Relaxed structures: Ge0.875Sn0.125/Si0.0625Ge0.84375Sn0.09375 on Si0.59Ge0.41(001)

Each layer is strained to the substrate's lattice, and an alloy is one quasirandom cell.

Bulk Si0.0625Ge0.84375Sn0.09375, strained in its (001) plane (27 Ge, 2 Si and 3 Sn atoms), relaxed in r2SCAN+rVV10:
32
Lattice="7.8079 0 0 0 7.8079 0 0 0 11.7514" pbc="T T T"
Ge 0.005 3.984 0.81
Ge 3.899 3.98 0.813
Ge 0.001 7.733 0.816
Ge 3.903 7.732 0.818
Ge 1.965 7.782 2.237
Ge 5.842 7.782 2.235
Ge 1.949 3.925 2.259
Ge 5.859 3.925 2.257
Ge 1.944 1.933 3.679
Ge 5.864 1.928 3.684
Ge 1.971 5.869 3.693
Ge 5.837 5.873 3.697
Si 0.004 1.856 5.068
Ge 0.003 5.944 5.062
Ge 3.901 5.858 5.148
Ge 3.901 1.947 5.159
Ge 0.029 0.004 6.574
Ge 3.903 3.925 6.598
Sn 7.806 3.894 6.559
Ge 3.878 7.785 6.609
Si 1.948 7.773 8.018
Ge 5.862 7.773 8.018
Ge 2.027 3.946 8.106
Ge 5.778 3.95 8.106
Ge 1.967 1.905 9.367
Ge 5.841 1.937 9.395
Ge 1.961 5.905 9.556
Ge 5.846 5.88 9.582
Sn 3.896 1.934 11.022
Sn 0.007 1.951 10.999
Ge 0.005 5.864 11.032
Ge 3.898 5.876 11.048

A superlattice of the two layers (85 Ge, 3 Si and 8 Sn atoms), relaxed in r2SCAN:
96
Lattice="7.8079 0 0 0 7.8079 0 0 0 35.481" pbc="T T T"
Ge 7.802 0.009 0.714
Ge 7.787 3.889 0.703
Ge 3.914 0.012 0.77
Ge 3.923 3.889 0.756
Ge 1.932 3.917 2.135
Ge 5.876 3.901 2.214
Ge 1.934 7.79 2.185
Ge 5.88 7.801 2.213
Ge 1.871 1.977 3.547
Ge 5.946 1.946 3.648
Ge 1.96 5.823 3.642
Ge 5.854 5.851 3.692
Ge 0.055 1.973 5.126
Sn 3.86 1.967 5.138
Ge 0.027 5.831 5.11
Ge 3.884 5.819 5.158
Ge 0.106 7.794 6.521
Ge 0.032 3.917 6.618
Ge 3.778 7.719 6.642
Ge 3.892 3.966 6.742
Sn 5.883 0.048 8.069
Ge 5.903 3.891 8.093
Ge 1.924 3.94 8.176
Ge 1.903 7.76 8.159
Ge 1.878 1.943 9.568
Ge 5.955 2.05 9.643
Ge 1.932 5.854 9.703
Sn 5.851 5.794 9.799
Ge 0.033 1.97 11.161
Sn 3.895 1.968 11.172
Ge 0.106 5.846 11.271
Ge 3.779 5.841 11.3
Ge 0.024 0.009 12.653
Ge 0.05 3.901 12.677
Ge 3.855 3.958 12.804
Ge 3.882 7.752 12.772
Ge 5.898 3.942 14.131
Ge 5.894 7.767 14.142
Ge 1.907 3.912 14.229
Ge 1.914 7.8 14.193
Ge 5.947 1.956 15.523
Ge 1.861 1.946 15.611
Ge 5.884 5.848 15.662
Ge 1.925 5.861 15.687
Ge 7.783 1.948 17.108
Sn 3.929 1.966 17.096
Ge 3.91 5.842 17.12
Ge 7.801 5.856 17.159
Ge 7.796 0.012 18.59
Ge 7.797 3.888 18.592
Ge 3.913 7.732 18.619
Ge 3.914 3.977 18.679
Ge 1.958 7.806 20.032
Ge 1.929 3.899 20.076
Ge 5.879 3.904 20.104
Ge 5.847 7.801 20.053
Ge 1.949 1.927 21.526
Ge 5.86 1.921 21.543
Ge 1.946 5.873 21.488
Ge 5.861 5.879 21.514
Si 0.007 1.85 22.92
Ge 0.009 5.946 22.908
Ge 3.898 1.944 23.017
Ge 3.896 5.859 22.951
Ge 0.032 0.002 24.433
Sn -0.001 3.893 24.415
Ge 3.9 3.937 24.44
Ge 3.875 7.771 24.452
Si 1.952 7.769 25.876
Ge 5.858 7.769 25.876
Ge 2.032 3.949 25.969
Ge 5.771 3.954 25.968
Ge 1.974 1.901 27.231
Ge 5.832 1.935 27.263
Ge 1.965 5.91 27.428
Ge 5.841 5.885 27.458
Sn 3.893 1.919 28.909
Sn 0.01 1.952 28.867
Ge 0.007 5.866 28.905
Ge 3.895 5.892 28.941
Ge 0.011 3.988 30.438
Ge 3.894 3.98 30.439
Ge 0.003 7.733 30.449
Ge 3.899 7.734 30.503
Ge 1.952 3.933 31.901
Ge 5.857 3.93 31.877
Ge 1.938 7.779 31.92
Ge 5.869 7.781 31.903
Ge 1.92 1.955 33.344
Ge 5.889 1.954 33.325
Ge 1.959 5.852 33.381
Ge 5.849 5.852 33.354
Ge 3.912 1.949 34.768
Si 7.8 1.952 34.776
Ge 3.917 5.857 34.818
Ge 7.796 5.853 34.777
